Relaxed structures: Pm-3m Na3OCl(100) on P-3m1 CaMg2N2(0001)

5 cells of Na3OCl(100) on 9 of CaMg2N2(0001), with [011] along [1-100]; the film is strained by +1.2% and −2.7% in the plane and +0.5% along its normal. The learned potential PET-MAD placed the film on the substrate, for up to three pairs of terminations. DFT then relaxed up to 6 Å on each side of the interface, with the rest of the substrate held and the rest of the film rigid, and the same atoms of each slab alone.

The interface (27 Ca, 25 Cl, 54 Mg, 54 N, 75 Na and 25 O atoms), relaxed in r2SCAN+rVV10:
260
Lattice="0 6.1023 0 -15.8542 -3.0511 0 0 0 51.84" pbc="T T F"
Mg -14.092 -2.032 6.604
Mg -10.569 -2.032 6.604
Mg -12.331 1.019 6.604
Mg -8.808 1.019 6.604
Mg -5.285 1.019 6.604
Mg -1.761 1.019 6.604
Mg -7.046 4.07 6.604
Mg -3.523 4.07 6.604
Mg 0 4.07 6.604
N -12.33 -1.016 7.195
N -8.807 -1.016 7.195
N -5.284 -1.016 7.195
N -14.092 2.035 7.195
N -10.569 2.035 7.195
N -7.046 2.035 7.195
N -3.522 2.035 7.195
N 0.001 2.035 7.195
N -1.761 5.086 7.195
Ca -15.847 -3.047 8.797
Ca -14.086 0.004 8.797
Ca -10.563 0.004 8.797
Ca -7.04 0.004 8.797
Ca -3.517 0.004 8.797
Ca -12.324 3.055 8.797
Ca -8.801 3.055 8.797
Ca -5.278 3.055 8.797
Ca -1.755 3.055 8.797
N -14.092 -2.034 10.423
N -10.568 -2.034 10.423
N -12.33 1.017 10.423
N -8.807 1.017 10.423
N -5.284 1.017 10.423
N -1.761 1.017 10.423
N -7.045 4.068 10.423
N -3.522 4.068 10.423
N 0.001 4.068 10.423
Mg -12.33 -1.017 10.968
Mg -8.807 -1.017 10.968
Mg -5.284 -1.017 10.968
Mg -14.092 2.034 10.968
Mg -10.569 2.034 10.968
Mg -7.046 2.034 10.968
Mg -3.522 2.034 10.968
Mg 0.001 2.034 10.968
Mg -1.761 5.085 10.968
Mg -14.093 -2.034 12.657
Mg -10.569 -2.034 12.657
Mg -12.331 1.017 12.657
Mg -8.808 1.017 12.657
Mg -5.285 1.017 12.657
Mg -1.762 1.017 12.657
Mg -7.046 4.068 12.657
Mg -3.523 4.068 12.657
Mg 0 4.068 12.657
N -12.331 -1.017 13.215
N -8.808 -1.017 13.215
N -5.285 -1.017 13.215
N -14.093 2.034 13.215
N -10.569 2.034 13.215
N -7.046 2.034 13.215
N -3.523 2.034 13.215
N 0 2.034 13.215
N -1.762 5.085 13.215
Ca -14.093 0 14.832
Ca -10.569 0 14.832
Ca -7.046 0 14.832
Ca -3.523 0 14.832
Ca 0 0 14.832
Ca -12.331 3.051 14.832
Ca -8.808 3.051 14.832
Ca -5.285 3.051 14.832
Ca -1.762 3.051 14.832
N -14.093 -2.034 16.448
N -10.569 -2.034 16.448
N -12.331 1.017 16.448
N -8.808 1.017 16.448
N -5.285 1.017 16.448
N -1.762 1.017 16.448
N -7.046 4.068 16.448
N -3.523 4.068 16.448
N 0 4.068 16.448
Mg -12.331 -1.017 17.007
Mg -8.808 -1.017 17.007
Mg -5.285 -1.017 17.007
Mg -14.093 2.034 17.007
Mg -10.569 2.034 17.007
Mg -7.046 2.034 17.007
Mg -3.523 2.034 17.007
Mg 0 2.034 17.007
Mg -1.762 5.085 17.007
Mg -14.08 -2.006 18.695
Mg -15.829 0.986 18.689
Mg -12.334 1.047 18.696
Mg -8.792 0.989 18.691
Mg -1.789 0.984 18.691
Mg -5.285 1.069 18.72
Mg -10.59 4.04 18.693
Mg -7.004 4.072 18.735
Mg -3.569 4.08 18.741
N -8.813 -1.043 19.25
N -10.563 2.016 19.248
N -0.007 2.012 19.239
N -1.752 5.058 19.247
N -12.332 -0.999 19.27
N -5.289 -0.964 19.307
N -14.087 2.05 19.266
N -7.057 2.035 19.27
N -3.517 2.038 19.273
Ca -15.847 3.015 20.733
Ca -1.774 3.013 20.731
Ca -10.568 -0.047 20.763
Ca -8.789 3.009 20.756
Ca -6.988 0.056 20.907
Ca -3.622 0.071 20.948
Ca -13.984 0.085 20.965
Ca -12.424 3.128 20.984
Ca -5.289 3.073 21.216
N -8.886 0.952 22.255
N -1.675 0.98 22.281
N -0.042 4.038 22.344
N -10.533 4.038 22.402
N -14.036 -1.967 22.584
N -12.394 1.089 22.625
N -7.063 4.075 22.605
N -3.517 4.124 22.588
N -5.3 1.111 22.713
Mg -15.832 -1.029 22.782
Mg -8.813 -1.033 22.833
Mg -10.568 2.011 22.822
Mg -1.743 5.086 22.775
Mg -12.143 -0.957 23.27
Mg -7.398 2.029 23.251
Mg -14.342 2.11 23.252
Mg -3.136 2.117 23.253
Mg -5.336 -0.912 23.36
Na -0.913 0.483 25.236
O -8.386 2.093 25.23
O -2.422 2.167 25.228
Na -0.475 3.549 25.197
Na -10.179 3.613 25.17
Na -3.477 4.105 25.2
Na -13.714 -2.042 25.252
O -11.785 -0.92 25.29
Na -10.008 0.503 25.303
Na -12.902 0.999 25.273
Na -4.376 1.055 25.326
O -14.837 2.157 25.261
Na -6.866 3.669 25.304
O -5.34 -0.91 25.404
Na -7.047 0.423 25.657
Na -11.73 -1.003 27.508
Cl -8.637 -0.958 27.515
Na -14.934 2.103 27.497
Na -2.258 2.127 27.488
Na -8.584 2.218 27.513
Cl -15.039 -0.936 27.552
Cl -11.57 2.101 27.565
Na -5.194 5.037 27.572
Cl -2.145 5.156 27.573
Cl -5.465 2.098 27.697
Na -13.312 -2.479 29.757
O -11.728 -0.952 29.758
O -5.386 -0.952 29.758
Na -13.314 0.573 29.757
Na -10.141 0.573 29.757
Na -6.973 0.573 29.757
Na -3.799 0.573 29.757
Na -0.631 0.573 29.757
O -14.898 2.099 29.758
O -8.557 2.099 29.758
O -2.215 2.099 29.758
Na -10.143 3.624 29.757
Na -6.97 3.624 29.757
Na -3.802 3.624 29.757
Na -0.628 3.624 29.757
Cl -14.897 -0.953 31.986
Na -11.728 -0.952 31.985
Cl -8.555 -0.953 31.986
Na -5.386 -0.952 31.985
Na -14.899 2.099 31.985
Cl -11.726 2.098 31.986
Na -8.557 2.099 31.985
Cl -5.384 2.098 31.986
Na -2.216 2.099 31.985
Cl -2.214 5.149 31.986
Na -13.312 -2.479 34.213
O -11.728 -0.952 34.213
O -5.386 -0.952 34.213
Na -13.314 0.573 34.213
Na -10.141 0.573 34.213
Na -6.973 0.573 34.213
Na -3.799 0.573 34.213
Na -0.631 0.573 34.213
O -14.898 2.099 34.213
O -8.557 2.099 34.213
O -2.215 2.099 34.213
Na -10.143 3.624 34.213
Na -6.97 3.624 34.213
Na -3.802 3.624 34.213
Na -0.628 3.624 34.213
Cl -14.897 -0.953 36.441
Na -11.728 -0.952 36.441
Cl -8.555 -0.953 36.441
Na -5.386 -0.952 36.441
Na -14.899 2.099 36.441
Cl -11.726 2.098 36.441
Na -8.557 2.099 36.441
Cl -5.384 2.098 36.441
Na -2.216 2.099 36.441
Cl -2.214 5.149 36.441
Na -13.312 -2.479 38.669
O -11.728 -0.952 38.669
O -5.386 -0.952 38.669
Na -13.314 0.573 38.669
Na -10.141 0.573 38.669
Na -6.973 0.573 38.669
Na -3.799 0.573 38.669
Na -0.631 0.573 38.669
O -14.898 2.099 38.669
O -8.557 2.099 38.669
O -2.215 2.099 38.669
Na -10.143 3.624 38.669
Na -6.97 3.624 38.669
Na -3.802 3.624 38.669
Na -0.628 3.624 38.669
Na -11.732 -0.958 40.889
Na -5.39 -0.958 40.889
Cl -14.899 -0.948 40.891
Cl -8.558 -0.949 40.891
Na -14.903 2.094 40.889
Cl -11.729 2.103 40.891
Na -8.561 2.094 40.889
Cl -5.387 2.103 40.891
Na -2.219 2.094 40.889
Cl -2.216 5.154 40.891
Na -13.31 -2.475 43.098
O -11.722 -0.952 43.116
O -5.38 -0.952 43.116
Na -13.304 0.58 43.101
Na -10.139 0.576 43.098
Na -6.962 0.58 43.101
Na -3.797 0.576 43.098
Na -0.62 0.58 43.101
O -14.893 2.099 43.116
O -8.551 2.099 43.116
O -2.209 2.099 43.116
Na -10.133 3.631 43.101
Na -6.968 3.627 43.098
Na -3.791 3.631 43.101
Na -0.626 3.627 43.098
Cl -14.901 -0.955 45.202
Cl -8.559 -0.955 45.202
Cl -11.73 2.096 45.202
Cl -5.389 2.096 45.202
Cl -2.218 5.147 45.202
Na -11.724 -0.95 45.3
Na -5.382 -0.95 45.3
Na -14.895 2.101 45.3
Na -8.553 2.101 45.3
Na -2.211 2.101 45.3

The strained slab of Pm-3m Na3OCl(100) alone (25 Cl, 75 Na and 25 O atoms), relaxed in r2SCAN+rVV10:
125
Lattice="0 6.1023 0 -15.8542 -3.0511 0 0 0 33.6" pbc="T T F"
Na -6.904 3.559 6.733
Na -13.425 -2.362 6.81
Na -0.775 0.411 6.832
Na -3.908 0.684 6.84
Na -0.473 3.456 6.8
Na -10.195 3.568 6.794
Na -3.686 3.728 6.827
O -11.733 -0.951 6.874
O -5.381 -0.959 6.881
Na -10.079 0.511 6.867
Na -13.197 0.699 6.864
O -14.903 2.092 6.876
O -8.552 2.097 6.877
O -2.209 2.09 6.871
Na -7.016 0.512 6.959
Cl -14.909 -0.951 9.067
Na -11.717 -0.973 9.096
Na -5.375 -0.999 9.099
Cl -8.589 -0.919 9.065
Na -14.93 2.108 9.096
Cl -11.701 2.099 9.06
Cl -5.373 2.088 9.063
Na -2.208 2.108 9.094
Na -8.578 2.158 9.096
Cl -2.232 5.157 9.071
Na -13.316 -2.471 11.324
O -11.732 -0.945 11.324
O -5.39 -0.944 11.324
Na -13.319 0.58 11.323
Na -10.145 0.58 11.324
Na -6.977 0.58 11.323
Na -3.804 0.58 11.324
Na -0.635 0.58 11.323
O -14.903 2.107 11.324
O -8.561 2.107 11.324
O -2.219 2.107 11.324
Na -10.148 3.631 11.323
Na -6.974 3.631 11.324
Na -3.806 3.631 11.323
Na -0.633 3.631 11.324
Cl -14.901 -0.946 13.552
Na -11.732 -0.945 13.552
Cl -8.56 -0.946 13.552
Na -5.391 -0.945 13.552
Na -14.903 2.106 13.552
Cl -11.73 2.105 13.552
Na -8.561 2.106 13.552
Cl -5.389 2.105 13.552
Na -2.22 2.106 13.552
Cl -2.218 5.156 13.552
Na -13.316 -2.471 15.78
O -11.732 -0.945 15.78
O -5.39 -0.944 15.78
Na -13.319 0.58 15.779
Na -10.145 0.58 15.78
Na -6.977 0.58 15.779
Na -3.804 0.58 15.78
Na -0.635 0.58 15.779
O -14.903 2.107 15.78
O -8.561 2.107 15.78
O -2.219 2.107 15.78
Na -10.148 3.631 15.779
Na -6.974 3.631 15.78
Na -3.806 3.631 15.779
Na -0.633 3.631 15.78
Cl -14.901 -0.946 18.008
Na -11.732 -0.945 18.008
Cl -8.56 -0.946 18.008
Na -5.391 -0.945 18.008
Na -14.903 2.106 18.008
Cl -11.73 2.105 18.008
Na -8.561 2.106 18.008
Cl -5.389 2.105 18.008
Na -2.22 2.106 18.008
Cl -2.218 5.156 18.008
Na -13.316 -2.471 20.236
O -11.732 -0.945 20.236
O -5.39 -0.944 20.236
Na -13.319 0.58 20.235
Na -10.145 0.58 20.236
Na -6.977 0.58 20.235
Na -3.804 0.58 20.236
Na -0.635 0.58 20.235
O -14.903 2.107 20.236
O -8.561 2.107 20.236
O -2.219 2.107 20.236
Na -10.148 3.631 20.235
Na -6.974 3.631 20.236
Na -3.806 3.631 20.235
Na -0.633 3.631 20.236
Na -11.736 -0.95 22.456
Na -5.394 -0.951 22.456
Cl -14.904 -0.941 22.457
Cl -8.562 -0.941 22.457
Na -14.907 2.101 22.456
Cl -11.733 2.11 22.457
Na -8.565 2.101 22.456
Cl -5.391 2.11 22.457
Na -2.224 2.101 22.456
Cl -2.22 5.161 22.457
Na -13.314 -2.468 24.664
O -11.726 -0.945 24.682
O -5.384 -0.945 24.682
Na -13.308 0.587 24.667
Na -10.143 0.583 24.664
Na -6.966 0.587 24.667
Na -3.801 0.583 24.664
Na -0.625 0.587 24.667
O -14.897 2.107 24.682
O -8.555 2.107 24.682
O -2.213 2.107 24.682
Na -10.137 3.639 24.667
Na -6.972 3.634 24.664
Na -3.795 3.639 24.667
Na -0.631 3.634 24.664
Cl -14.905 -0.948 26.768
Cl -8.564 -0.948 26.768
Cl -11.735 2.103 26.768
Cl -5.393 2.103 26.768
Cl -2.222 5.155 26.768
Na -11.728 -0.943 26.867
Na -5.386 -0.943 26.867
Na -14.899 2.108 26.867
Na -8.557 2.108 26.867
Na -2.216 2.108 26.867

The interface (27 Ca, 25 Cl, 54 Mg, 54 N, 75 Na and 25 O atoms), relaxed in r2SCAN+rVV10:
260
Lattice="0 6.1023 0 -15.8542 -3.0511 0 0 0 53.76" pbc="T T F"
Mg -14.092 -2.032 7.401
Mg -10.569 -2.032 7.401
Mg -12.331 1.019 7.401
Mg -8.808 1.019 7.401
Mg -5.285 1.019 7.401
Mg -1.761 1.019 7.401
Mg -7.046 4.07 7.401
Mg -3.523 4.07 7.401
Mg 0 4.07 7.401
N -12.33 -1.016 7.992
N -8.807 -1.016 7.992
N -5.284 -1.016 7.992
N -14.092 2.035 7.992
N -10.569 2.035 7.992
N -7.046 2.035 7.992
N -3.522 2.035 7.992
N 0.001 2.035 7.992
N -1.761 5.086 7.992
Ca -15.847 -3.047 9.594
Ca -14.086 0.004 9.594
Ca -10.563 0.004 9.594
Ca -7.04 0.004 9.594
Ca -3.517 0.004 9.594
Ca -12.324 3.055 9.594
Ca -8.801 3.055 9.594
Ca -5.278 3.055 9.594
Ca -1.755 3.055 9.594
N -14.092 -2.034 11.22
N -10.568 -2.034 11.22
N -12.33 1.017 11.22
N -8.807 1.017 11.22
N -5.284 1.017 11.22
N -1.761 1.017 11.22
N -7.045 4.068 11.22
N -3.522 4.068 11.22
N 0.001 4.068 11.22
Mg -12.33 -1.017 11.765
Mg -8.807 -1.017 11.765
Mg -5.284 -1.017 11.765
Mg -14.092 2.034 11.765
Mg -10.569 2.034 11.765
Mg -7.046 2.034 11.765
Mg -3.522 2.034 11.765
Mg 0.001 2.034 11.765
Mg -1.761 5.085 11.765
Mg -14.093 -2.034 13.454
Mg -10.569 -2.034 13.454
Mg -12.331 1.017 13.454
Mg -8.808 1.017 13.454
Mg -5.285 1.017 13.454
Mg -1.762 1.017 13.454
Mg -7.046 4.068 13.454
Mg -3.523 4.068 13.454
Mg 0 4.068 13.454
N -12.331 -1.017 14.012
N -8.808 -1.017 14.012
N -5.285 -1.017 14.012
N -14.093 2.034 14.012
N -10.569 2.034 14.012
N -7.046 2.034 14.012
N -3.523 2.034 14.012
N 0 2.034 14.012
N -1.762 5.085 14.012
Ca -14.093 0 15.629
Ca -10.569 0 15.629
Ca -7.046 0 15.629
Ca -3.523 0 15.629
Ca 0 0 15.629
Ca -12.331 3.051 15.629
Ca -8.808 3.051 15.629
Ca -5.285 3.051 15.629
Ca -1.762 3.051 15.629
N -14.093 -2.034 17.245
N -10.569 -2.034 17.245
N -12.331 1.017 17.245
N -8.808 1.017 17.245
N -5.285 1.017 17.245
N -1.762 1.017 17.245
N -7.046 4.068 17.245
N -3.523 4.068 17.245
N 0 4.068 17.245
Mg -12.331 -1.017 17.804
Mg -8.808 -1.017 17.804
Mg -5.285 -1.017 17.804
Mg -14.093 2.034 17.804
Mg -10.569 2.034 17.804
Mg -7.046 2.034 17.804
Mg -3.523 2.034 17.804
Mg 0 2.034 17.804
Mg -1.762 5.085 17.804
Mg -14.11 -2.031 19.502
Mg -12.339 1.005 19.499
Mg -8.801 1.029 19.487
Mg -5.293 1.008 19.496
Mg -1.745 1.02 19.501
Mg -10.563 4.059 19.497
Mg -7.055 4.081 19.486
Mg -3.516 4.056 19.497
Mg 0.001 4.088 19.499
N -12.336 -1.026 20.039
N -10.562 2.027 20.041
N -3.519 2.025 20.036
N -5.294 5.079 20.04
N -8.801 -1.008 20.065
N -14.101 2.039 20.064
N -7.054 2.043 20.065
N 0 2.048 20.087
N -1.753 5.089 20.061
Ca -10.553 -0.006 21.607
Ca -3.512 -0.018 21.596
Ca -12.345 3.033 21.601
Ca -5.306 3.047 21.605
Ca -14.12 0.018 21.684
Ca -7.066 0.026 21.709
Ca -8.789 3.076 21.707
Ca -1.735 3.069 21.676
Ca -0.002 0.016 21.783
N -10.573 -2.035 23.115
N -12.319 1.016 23.069
N -5.283 1.017 23.12
N -3.538 4.067 23.061
N -1.799 1.025 23.344
N -14.06 -2.024 23.374
N -8.827 1.04 23.449
N -7.029 4.092 23.447
N -0.005 4.097 23.465
Mg -12.271 -0.977 23.682
Mg -5.212 -0.99 23.741
Mg -10.643 2.063 23.738
Mg -3.581 2.075 23.667
Mg -13.986 2.008 23.921
Mg -1.876 5.064 23.909
Mg -8.886 -1.043 23.955
Mg -6.97 2.01 23.958
Mg -0.011 2.022 24.021
Na -9.145 1.351 26.288
Na -6.723 4.417 26.299
Na -13.252 -1.75 26.354
Na -2.729 1.309 26.369
Na -0.025 4.496 26.415
Cl -9.432 -1.477 26.522
Cl -13.041 1.575 26.486
Cl -6.447 1.574 26.531
Cl -2.882 4.636 26.479
Cl -0.053 1.596 26.647
Na -11.206 0.04 28.296
Na -11.09 3.095 28.331
Na -4.815 0.024 28.388
Na -4.749 3.064 28.359
O -12.732 -1.539 28.513
O -9.565 1.511 28.493
O -3.192 1.517 28.529
O -6.362 4.563 28.511
O -0.033 4.575 28.647
Na -14.323 -0.016 28.677
Na -7.993 -0.05 28.709
Na -1.595 0 28.746
Na -7.939 3.005 28.696
Na -1.643 3.084 28.654
Na -14.275 2.998 28.777
Cl -9.529 -1.55 30.785
Na -12.565 -1.511 30.759
Cl -12.722 1.508 30.809
Na -9.703 1.509 30.75
Cl -6.388 1.51 30.775
Na -3.323 1.528 30.767
Cl -0.043 1.519 30.824
Na -0.057 4.524 30.835
Na -6.248 4.559 30.761
Cl -3.201 4.565 30.807
O -12.719 -1.539 33.012
Na -14.306 -0.015 33.011
Na -11.133 -0.015 33.012
Na -7.964 -0.015 33.011
Na -4.791 -0.015 33.012
Na -1.623 -0.015 33.011
O -9.549 1.512 33.012
O -3.207 1.512 33.012
Na -14.304 3.036 33.012
Na -11.135 3.036 33.011
Na -7.962 3.036 33.012
Na -4.794 3.036 33.011
Na -1.62 3.036 33.012
O -6.378 4.563 33.012
O -0.036 4.563 33.012
Na -12.72 -1.54 35.24
Cl -9.547 -1.541 35.24
Cl -12.718 1.51 35.24
Na -9.549 1.511 35.24
Cl -6.376 1.51 35.24
Na -3.207 1.511 35.24
Cl -0.035 1.51 35.24
Na -6.378 4.562 35.24
Cl -3.205 4.561 35.24
Na -0.036 4.562 35.24
O -12.719 -1.539 37.468
Na -14.306 -0.015 37.467
Na -11.133 -0.015 37.468
Na -7.964 -0.015 37.467
Na -4.791 -0.015 37.468
Na -1.623 -0.015 37.467
O -9.549 1.512 37.468
O -3.207 1.512 37.468
Na -14.304 3.036 37.468
Na -11.135 3.036 37.467
Na -7.962 3.036 37.468
Na -4.794 3.036 37.467
Na -1.62 3.036 37.468
O -6.378 4.563 37.468
O -0.036 4.563 37.468
Na -12.72 -1.54 39.696
Cl -9.547 -1.541 39.696
Cl -12.718 1.51 39.696
Na -9.549 1.511 39.696
Cl -6.376 1.51 39.696
Na -3.207 1.511 39.696
Cl -0.035 1.51 39.696
Na -6.378 4.562 39.696
Cl -3.205 4.561 39.696
Na -0.036 4.562 39.696
O -12.719 -1.539 41.924
Na -14.306 -0.015 41.923
Na -11.133 -0.015 41.924
Na -7.964 -0.015 41.923
Na -4.791 -0.015 41.924
Na -1.623 -0.015 41.923
O -9.549 1.512 41.924
O -3.207 1.512 41.924
Na -14.304 3.036 41.924
Na -11.135 3.036 41.923
Na -7.962 3.036 41.924
Na -4.794 3.036 41.923
Na -1.62 3.036 41.924
O -6.378 4.563 41.924
O -0.036 4.563 41.924
Na -12.725 -1.545 44.15
Na -9.554 1.506 44.15
Na -3.212 1.506 44.15
Na -6.383 4.558 44.15
Na -0.041 4.558 44.15
Cl -9.549 -1.536 44.196
Cl -12.72 1.515 44.196
Cl -6.379 1.515 44.196
Cl -0.037 1.515 44.196
Cl -3.208 4.566 44.196
O -12.72 -1.542 46.367
Na -14.303 -0.016 46.403
Na -11.127 -0.02 46.411
Na -7.961 -0.016 46.403
Na -4.786 -0.02 46.411
Na -1.62 -0.016 46.403
O -9.55 1.509 46.367
O -3.208 1.509 46.367
Na -14.298 3.031 46.411
Na -11.132 3.036 46.403
Na -7.957 3.031 46.411
Na -4.79 3.036 46.403
Na -1.615 3.031 46.411
O -6.379 4.56 46.367
O -0.037 4.56 46.367

The strained slab of Pm-3m Na3OCl(100) alone (25 Cl, 75 Na and 25 O atoms), relaxed in r2SCAN+rVV10:
125
Lattice="0 6.1023 0 -15.8542 -3.0511 0 0 0 33.6" pbc="T T F"
Na -12.972 -1.538 6.754
Cl -9.479 -1.5 6.829
Cl -12.86 1.52 6.818
Na -9.338 1.475 6.779
Cl -6.476 1.513 6.848
Na -2.95 1.476 6.75
Cl -0.045 1.523 6.819
Na -6.636 4.649 6.776
Cl -3.086 4.597 6.846
Na -0.024 4.588 6.813
Na -4.838 3.004 8.797
Na -10.993 3.217 8.849
O -12.737 -1.534 8.95
Na -4.749 -0.042 8.88
Na -11.301 0.15 8.86
O -3.195 1.536 8.946
O -9.576 1.53 8.969
Na -1.775 3.222 9.036
O -6.382 4.569 8.963
O -0.036 4.572 9.016
Na -14.49 -0.185 9.055
Na -8.036 -0.063 9.136
Na -1.482 0.137 9.058
Na -14.125 2.846 9.063
Na -7.908 2.979 9.096
Na -12.662 -1.519 11.191
Cl -9.54 -1.542 11.216
Cl -12.753 1.505 11.247
Na -9.668 1.535 11.2
Cl -6.388 1.517 11.209
Na -3.288 1.533 11.186
Cl -0.018 1.519 11.242
Na -6.274 4.565 11.197
Cl -3.23 4.58 11.229
Na -0.041 4.573 11.227
O -12.727 -1.531 13.426
Na -14.314 -0.006 13.425
Na -11.141 -0.007 13.426
Na -7.972 -0.006 13.425
Na -4.799 -0.007 13.426
Na -1.631 -0.006 13.425
O -9.556 1.52 13.426
O -3.215 1.52 13.426
Na -14.311 3.045 13.426
Na -11.143 3.045 13.425
Na -7.97 3.045 13.426
Na -4.801 3.045 13.425
Na -1.628 3.045 13.426
O -6.385 4.572 13.426
O -0.044 4.571 13.426
Na -12.728 -1.531 15.654
Cl -9.555 -1.532 15.654
Cl -12.726 1.519 15.654
Na -9.557 1.52 15.654
Cl -6.384 1.519 15.654
Na -3.215 1.52 15.654
Cl -0.042 1.519 15.654
Na -6.386 4.571 15.654
Cl -3.213 4.57 15.654
Na -0.044 4.571 15.654
O -12.727 -1.531 17.882
Na -14.314 -0.006 17.881
Na -11.141 -0.007 17.882
Na -7.972 -0.006 17.881
Na -4.799 -0.007 17.882
Na -1.631 -0.006 17.881
O -9.556 1.52 17.882
O -3.215 1.52 17.882
Na -14.311 3.045 17.882
Na -11.143 3.045 17.881
Na -7.97 3.045 17.882
Na -4.801 3.045 17.881
Na -1.628 3.045 17.882
O -6.385 4.572 17.882
O -0.044 4.571 17.882
Na -12.728 -1.531 20.11
Cl -9.555 -1.532 20.11
Cl -12.726 1.519 20.11
Na -9.557 1.52 20.11
Cl -6.384 1.519 20.11
Na -3.215 1.52 20.11
Cl -0.042 1.519 20.11
Na -6.386 4.571 20.11
Cl -3.213 4.57 20.11
Na -0.044 4.571 20.11
O -12.727 -1.531 22.338
Na -14.314 -0.006 22.337
Na -11.141 -0.007 22.338
Na -7.972 -0.006 22.337
Na -4.799 -0.007 22.338
Na -1.631 -0.006 22.337
O -9.556 1.52 22.338
O -3.215 1.52 22.338
Na -14.311 3.045 22.338
Na -11.143 3.045 22.337
Na -7.97 3.045 22.338
Na -4.801 3.045 22.337
Na -1.628 3.045 22.338
O -6.385 4.572 22.338
O -0.044 4.571 22.338
Na -12.733 -1.536 24.564
Cl -9.557 -1.527 24.611
Cl -12.728 1.524 24.611
Na -9.562 1.515 24.564
Cl -6.386 1.524 24.611
Na -3.22 1.515 24.564
Cl -0.045 1.524 24.611
Na -6.391 4.566 24.564
Cl -3.216 4.575 24.611
Na -0.049 4.566 24.564
O -12.728 -1.534 26.782
Na -14.311 -0.007 26.817
Na -11.135 -0.011 26.826
Na -7.969 -0.007 26.817
Na -4.794 -0.012 26.826
Na -1.627 -0.007 26.817
O -9.557 1.518 26.782
O -3.216 1.518 26.782
Na -14.306 3.04 26.826
Na -11.14 3.044 26.817
Na -7.964 3.04 26.826
Na -4.798 3.044 26.817
Na -1.623 3.04 26.826
O -6.386 4.569 26.782
O -0.045 4.569 26.782
